Relaxed structures from a DFT study of N2 adsorbed on hydroxylated anatase TiO2(001), with 4.7 terminal OH per nm²

They can include metastable forms and reference structures, such as a clean host or a free molecule. Learned potentials proposed many of the starting structures, and made any amorphous part.

A slab (H12N2O78Ti36), relaxed in r2SCAN+rVV10 with the first 63 atoms held:
128
Lattice="11.3252 0 0 0 11.3252 0 0 0 29" pbc="T T F"
H 8.209 0.358 5
H 1.219 0.565 5.51
H 5.074 3.08 5.616
O 7.602 0.597 5.709
H 11.316 2.146 5.725
O 0.296 0.587 5.818
O 3.492 0.589 5.821
H 3.692 1.567 5.768
H 7.426 2.144 5.76
O 11.254 3.138 5.788
O 4.137 3.077 5.883
O 7.269 3.125 5.881
O 0.017 5.879 6.621
O 3.733 5.895 6.627
O 7.56 5.909 6.598
O 11.28 9.149 6.622
O 3.805 9.166 6.598
O 7.571 9.197 6.658
Ti 11.31 4.165 7.205
Ti 3.755 10.856 7.22
Ti 7.536 10.867 7.233
Ti 3.772 4.221 7.28
Ti 7.527 4.213 7.252
Ti 11.322 10.812 7.269
Ti -0.001 7.499 7.414
Ti 3.772 7.538 7.405
Ti 7.549 7.511 7.417
O 9.453 11.131 7.65
O 5.666 11.151 7.643
O 1.909 3.917 7.657
O 9.411 4.004 7.693
O 5.644 4.198 7.778
O 5.663 7.532 7.775
O 9.434 7.519 7.785
O 1.884 7.566 7.78
O 1.871 10.9 7.752
O 3.765 3.738 9.233
O 7.541 3.722 9.218
O 11.323 3.737 9.187
O 7.551 11.246 9.197
O 11.315 11.25 9.237
O 3.781 11.277 9.204
O 3.774 7.502 9.328
O 7.546 7.479 9.333
O 11.324 7.494 9.337
Ti 1.874 3.714 9.639
Ti 9.431 3.734 9.633
Ti 5.655 11.305 9.639
Ti 9.438 11.298 9.65
Ti 5.659 3.75 9.663
Ti 1.887 7.501 9.727
Ti 5.658 7.518 9.728
Ti 9.437 7.51 9.728
Ti 1.89 11.271 9.658
O 1.877 1.839 10.058
O 5.665 1.846 10.059
O 9.434 1.844 10.06
O 1.883 5.615 10.093
O 5.657 5.631 10.125
O 9.435 5.617 10.103
O 1.894 9.389 10.119
O 5.66 9.404 10.093
O 9.427 9.398 10.096
O 5.646 11.287 11.607
O 9.439 11.294 11.636
O 1.871 3.721 11.672
O 5.667 3.722 11.694
O 9.432 3.723 11.68
O 1.886 7.512 11.67
O 5.658 7.516 11.699
O 9.431 7.508 11.687
O 1.885 11.294 11.656
Ti 1.885 9.413 12.039
Ti 5.655 9.409 12.03
Ti 9.43 9.413 12.029
Ti 5.653 1.83 12.082
Ti 1.887 1.861 12.105
Ti 9.431 1.863 12.096
Ti 1.881 5.612 12.096
Ti 5.667 5.589 12.126
Ti 9.434 5.6 12.127
O 3.769 9.41 12.436
O 7.543 9.406 12.421
O 11.321 9.383 12.426
O 3.763 1.842 12.536
O 7.552 1.812 12.506
O 11.316 1.808 12.548
O 3.776 5.613 12.53
O 11.323 5.595 12.541
O 7.542 5.616 12.576
O 5.67 1.444 13.981
O 1.895 6.042 13.989
O 1.878 9.429 13.993
O 9.432 9.426 13.973
O 5.659 9.472 13.979
O 1.881 1.709 14.093
O 9.414 1.693 14.09
O 5.631 5.793 14.113
O 9.454 5.871 14.068
Ti 7.543 9.398 14.343
Ti 11.317 9.404 14.341
Ti 3.771 9.433 14.356
Ti 0.007 1.432 14.514
Ti 3.789 1.421 14.519
Ti 7.543 1.38 14.474
Ti 0.011 6.093 14.511
Ti 3.77 6.103 14.483
Ti 7.557 6.053 14.558
O 3.806 7.782 15.119
O 7.528 7.772 15.127
O 11.304 7.796 15.148
O 7.59 11.047 15.139
O 11.295 11.092 15.106
O 3.735 11.063 15.162
O 4.069 2.494 15.904
O 7.215 2.49 15.909
O 0.248 5.024 15.9
O 3.418 4.975 15.9
O 11.279 2.488 16.029
H 3.857 3.47 15.973
H 0.098 4.042 16.015
H 7.552 4.051 16.044
O 7.614 5.042 15.989
H 6.279 2.488 16.182
H 2.483 4.979 16.173
H 10.744 2.17 16.768
N 9.515 0.602 17.764
N 8.954 11.026 18.021

A slab (H12N2O78Ti36), relaxed in r2SCAN+rVV10 with the first 63 atoms held:
128
Lattice="11.3252 0 0 0 11.3252 0 0 0 29" pbc="T T F"
H 8.209 0.358 5
H 1.219 0.565 5.51
H 5.074 3.08 5.616
O 7.602 0.597 5.709
H 11.316 2.146 5.725
O 0.296 0.587 5.818
O 3.492 0.589 5.821
H 3.692 1.567 5.768
H 7.426 2.144 5.76
O 11.254 3.138 5.788
O 4.137 3.077 5.883
O 7.269 3.125 5.881
O 0.017 5.879 6.621
O 3.733 5.895 6.627
O 7.56 5.909 6.598
O 11.28 9.149 6.622
O 3.805 9.166 6.598
O 7.571 9.197 6.658
Ti 11.31 4.165 7.205
Ti 3.755 10.856 7.22
Ti 7.536 10.867 7.233
Ti 3.772 4.221 7.28
Ti 7.527 4.213 7.252
Ti 11.322 10.812 7.269
Ti -0.001 7.499 7.414
Ti 3.772 7.538 7.405
Ti 7.549 7.511 7.417
O 9.453 11.131 7.65
O 5.666 11.151 7.643
O 1.909 3.917 7.657
O 9.411 4.004 7.693
O 5.644 4.198 7.778
O 5.663 7.532 7.775
O 9.434 7.519 7.785
O 1.884 7.566 7.78
O 1.871 10.9 7.752
O 3.765 3.738 9.233
O 7.541 3.722 9.218
O 11.323 3.737 9.187
O 7.551 11.246 9.197
O 11.315 11.25 9.237
O 3.781 11.277 9.204
O 3.774 7.502 9.328
O 7.546 7.479 9.333
O 11.324 7.494 9.337
Ti 1.874 3.714 9.639
Ti 9.431 3.734 9.633
Ti 5.655 11.305 9.639
Ti 9.438 11.298 9.65
Ti 5.659 3.75 9.663
Ti 1.887 7.501 9.727
Ti 5.658 7.518 9.728
Ti 9.437 7.51 9.728
Ti 1.89 11.271 9.658
O 1.877 1.839 10.058
O 5.665 1.846 10.059
O 9.434 1.844 10.06
O 1.883 5.615 10.093
O 5.657 5.631 10.125
O 9.435 5.617 10.103
O 1.894 9.389 10.119
O 5.66 9.404 10.093
O 9.427 9.398 10.096
O 5.647 11.288 11.607
O 9.439 11.295 11.636
O 1.871 3.72 11.672
O 5.668 3.721 11.694
O 9.432 3.723 11.679
O 1.887 7.511 11.672
O 5.656 7.517 11.699
O 9.431 7.508 11.687
O 1.884 11.294 11.656
Ti 1.885 9.413 12.039
Ti 5.655 9.409 12.03
Ti 9.429 9.413 12.028
Ti 5.654 1.83 12.084
Ti 1.886 1.86 12.106
Ti 9.431 1.863 12.096
Ti 1.882 5.611 12.098
Ti 5.668 5.588 12.124
Ti 9.433 5.6 12.125
O 3.768 9.415 12.436
O 7.543 9.406 12.421
O 11.321 9.385 12.426
O 3.762 1.841 12.536
O 7.553 1.81 12.508
O 11.315 1.806 12.549
O 3.777 5.612 12.529
O 11.324 5.596 12.54
O 7.542 5.618 12.572
O 5.67 1.451 13.983
O 1.896 6.025 13.996
O 1.878 9.427 13.995
O 9.432 9.431 13.973
O 5.659 9.476 13.979
O 1.879 1.716 14.093
O 9.415 1.703 14.092
O 5.634 5.79 14.111
O 9.451 5.866 14.065
Ti 7.543 9.402 14.344
Ti 11.317 9.406 14.34
Ti 3.771 9.438 14.355
Ti 0.004 1.436 14.516
Ti 3.788 1.426 14.52
Ti 7.544 1.384 14.478
Ti 0.008 6.089 14.508
Ti 3.774 6.101 14.482
Ti 7.557 6.056 14.556
O 3.81 7.781 15.11
O 7.529 7.775 15.125
O 11.297 7.793 15.136
O 7.59 11.052 15.139
O 11.296 11.097 15.099
O 3.734 11.067 15.16
O 4.063 2.499 15.905
O 7.218 2.498 15.909
O 0.226 5.036 15.912
O 3.448 4.99 15.919
O 11.285 2.489 16.041
H 3.863 3.477 15.978
H 0.098 4.052 16.025
H 7.549 4.057 16.044
O 7.613 5.048 15.991
H 6.286 2.488 16.195
H 2.529 5.014 16.237
H 10.776 2.194 16.803
N 1.86 8.313 17.527
N 1.946 7.283 17.88

A slab (H12N2O78Ti36), relaxed in r2SCAN+rVV10 with the first 63 atoms held:
128
Lattice="11.3252 0 0 0 11.3252 0 0 0 29" pbc="T T F"
H 8.209 0.358 5
H 1.219 0.565 5.51
H 5.074 3.08 5.616
O 7.602 0.597 5.709
H 11.316 2.146 5.725
O 0.296 0.587 5.818
O 3.492 0.589 5.821
H 3.692 1.567 5.768
H 7.426 2.144 5.76
O 11.254 3.138 5.788
O 4.137 3.077 5.883
O 7.269 3.125 5.881
O 0.017 5.879 6.621
O 3.733 5.895 6.627
O 7.56 5.909 6.598
O 11.28 9.149 6.622
O 3.805 9.166 6.598
O 7.571 9.197 6.658
Ti 11.31 4.165 7.205
Ti 3.755 10.856 7.22
Ti 7.536 10.867 7.233
Ti 3.772 4.221 7.28
Ti 7.527 4.213 7.252
Ti 11.322 10.812 7.269
Ti -0.001 7.499 7.414
Ti 3.772 7.538 7.405
Ti 7.549 7.511 7.417
O 9.453 11.131 7.65
O 5.666 11.151 7.643
O 1.909 3.917 7.657
O 9.411 4.004 7.693
O 5.644 4.198 7.778
O 5.663 7.532 7.775
O 9.434 7.519 7.785
O 1.884 7.566 7.78
O 1.871 10.9 7.752
O 3.765 3.738 9.233
O 7.541 3.722 9.218
O 11.323 3.737 9.187
O 7.551 11.246 9.197
O 11.315 11.25 9.237
O 3.781 11.277 9.204
O 3.774 7.502 9.328
O 7.546 7.479 9.333
O 11.324 7.494 9.337
Ti 1.874 3.714 9.639
Ti 9.431 3.734 9.633
Ti 5.655 11.305 9.639
Ti 9.438 11.298 9.65
Ti 5.659 3.75 9.663
Ti 1.887 7.501 9.727
Ti 5.658 7.518 9.728
Ti 9.437 7.51 9.728
Ti 1.89 11.271 9.658
O 1.877 1.839 10.058
O 5.665 1.846 10.059
O 9.434 1.844 10.06
O 1.883 5.615 10.093
O 5.657 5.631 10.125
O 9.435 5.617 10.103
O 1.894 9.389 10.119
O 5.66 9.404 10.093
O 9.427 9.398 10.096
O 5.646 11.287 11.607
O 9.439 11.294 11.636
O 1.871 3.721 11.672
O 5.667 3.722 11.694
O 9.432 3.723 11.68
O 1.886 7.512 11.671
O 5.658 7.516 11.698
O 9.43 7.508 11.687
O 1.885 11.294 11.656
Ti 1.885 9.413 12.039
Ti 5.655 9.409 12.03
Ti 9.429 9.413 12.028
Ti 5.653 1.83 12.082
Ti 1.887 1.861 12.106
Ti 9.431 1.863 12.096
Ti 1.881 5.612 12.097
Ti 5.667 5.589 12.126
Ti 9.434 5.6 12.127
O 3.769 9.41 12.436
O 7.543 9.406 12.421
O 11.321 9.384 12.426
O 3.763 1.842 12.536
O 7.552 1.811 12.506
O 11.316 1.808 12.548
O 3.776 5.613 12.53
O 11.323 5.596 12.541
O 7.542 5.616 12.576
O 5.671 1.445 13.981
O 1.895 6.04 13.99
O 1.878 9.43 13.994
O 9.432 9.425 13.973
O 5.659 9.472 13.979
O 1.881 1.708 14.093
O 9.413 1.694 14.09
O 5.631 5.793 14.113
O 9.454 5.871 14.068
Ti 7.543 9.397 14.343
Ti 11.317 9.405 14.342
Ti 3.771 9.434 14.356
Ti 0.006 1.432 14.515
Ti 3.789 1.421 14.52
Ti 7.543 1.379 14.475
Ti 0.011 6.093 14.511
Ti 3.77 6.102 14.482
Ti 7.557 6.052 14.557
O 3.805 7.782 15.119
O 7.528 7.771 15.127
O 11.304 7.796 15.147
O 7.591 11.047 15.139
O 11.293 11.092 15.107
O 3.736 11.063 15.162
O 4.071 2.493 15.905
O 7.215 2.486 15.912
O 0.245 5.025 15.901
O 3.421 4.974 15.9
O 11.278 2.489 16.028
H 3.859 3.47 15.973
H 0.097 4.042 16.015
H 7.551 4.048 16.044
O 7.614 5.039 15.987
H 6.279 2.484 16.185
H 2.487 4.978 16.175
H 10.742 2.172 16.767
N 9.474 0.669 17.772
N 8.885 11.129 18.085

A slab (H12N2O78Ti36), relaxed in r2SCAN+rVV10 with the first 63 atoms held:
128
Lattice="11.3252 0 0 0 11.3252 0 0 0 29" pbc="T T F"
H 8.209 0.358 5
H 1.219 0.565 5.51
H 5.074 3.08 5.616
O 7.602 0.597 5.709
H 11.316 2.146 5.725
O 0.296 0.587 5.818
O 3.492 0.589 5.821
H 3.692 1.567 5.768
H 7.426 2.144 5.76
O 11.254 3.138 5.788
O 4.137 3.077 5.883
O 7.269 3.125 5.881
O 0.017 5.879 6.621
O 3.733 5.895 6.627
O 7.56 5.909 6.598
O 11.28 9.149 6.622
O 3.805 9.166 6.598
O 7.571 9.197 6.658
Ti 11.31 4.165 7.205
Ti 3.755 10.856 7.22
Ti 7.536 10.867 7.233
Ti 3.772 4.221 7.28
Ti 7.527 4.213 7.252
Ti 11.322 10.812 7.269
Ti -0.001 7.499 7.414
Ti 3.772 7.538 7.405
Ti 7.549 7.511 7.417
O 9.453 11.131 7.65
O 5.666 11.151 7.643
O 1.909 3.917 7.657
O 9.411 4.004 7.693
O 5.644 4.198 7.778
O 5.663 7.532 7.775
O 9.434 7.519 7.785
O 1.884 7.566 7.78
O 1.871 10.9 7.752
O 3.765 3.738 9.233
O 7.541 3.722 9.218
O 11.323 3.737 9.187
O 7.551 11.246 9.197
O 11.315 11.25 9.237
O 3.781 11.277 9.204
O 3.774 7.502 9.328
O 7.546 7.479 9.333
O 11.324 7.494 9.337
Ti 1.874 3.714 9.639
Ti 9.431 3.734 9.633
Ti 5.655 11.305 9.639
Ti 9.438 11.298 9.65
Ti 5.659 3.75 9.663
Ti 1.887 7.501 9.727
Ti 5.658 7.518 9.728
Ti 9.437 7.51 9.728
Ti 1.89 11.271 9.658
O 1.877 1.839 10.058
O 5.665 1.846 10.059
O 9.434 1.844 10.06
O 1.883 5.615 10.093
O 5.657 5.631 10.125
O 9.435 5.617 10.103
O 1.894 9.389 10.119
O 5.66 9.404 10.093
O 9.427 9.398 10.096
O 5.644 11.287 11.607
O 9.441 11.295 11.637
O 1.872 3.721 11.671
O 5.667 3.721 11.694
O 9.429 3.723 11.679
O 1.887 7.512 11.669
O 5.658 7.517 11.699
O 9.432 7.507 11.688
O 1.885 11.294 11.656
Ti 1.886 9.413 12.039
Ti 5.657 9.409 12.031
Ti 9.434 9.413 12.031
Ti 5.652 1.829 12.083
Ti 1.885 1.861 12.105
Ti 9.43 1.863 12.095
Ti 1.882 5.613 12.095
Ti 5.667 5.589 12.126
Ti 9.432 5.6 12.127
O 3.77 9.408 12.436
O 7.545 9.408 12.421
O 11.323 9.381 12.431
O 3.761 1.841 12.536
O 7.551 1.807 12.506
O 11.315 1.807 12.546
O 3.776 5.612 12.53
O 11.323 5.592 12.539
O 7.541 5.618 12.575
O 5.669 1.45 13.982
O 1.895 6.049 13.986
O 1.88 9.431 13.991
O 9.435 9.43 13.974
O 5.661 9.476 13.98
O 1.878 1.719 14.095
O 9.413 1.711 14.091
O 5.631 5.795 14.114
O 9.453 5.858 14.069
Ti 0 9.404 14.348
Ti 7.548 9.403 14.343
Ti 3.773 9.436 14.355
Ti 0.002 1.44 14.513
Ti 3.788 1.425 14.519
Ti 7.543 1.386 14.476
Ti 0.01 6.087 14.506
Ti 3.769 6.106 14.482
Ti 7.556 6.056 14.559
O 3.807 7.786 15.122
O 7.531 7.776 15.124
O 11.291 7.787 15.137
O 7.593 11.054 15.138
O 11.287 11.102 15.093
O 3.735 11.067 15.162
O 4.065 2.499 15.905
O 7.211 2.502 15.906
O 0.265 5.023 15.899
O 3.408 4.978 15.897
O 11.278 2.486 16.044
H 3.853 3.476 15.975
H 0.111 4.042 16.016
H 7.543 4.061 16.045
O 7.609 5.052 15.996
H 6.278 2.493 16.187
H 2.468 4.974 16.152
H 10.728 2.209 16.784
N 1.77 9.453 17.233
N 2.271 9.446 18.204
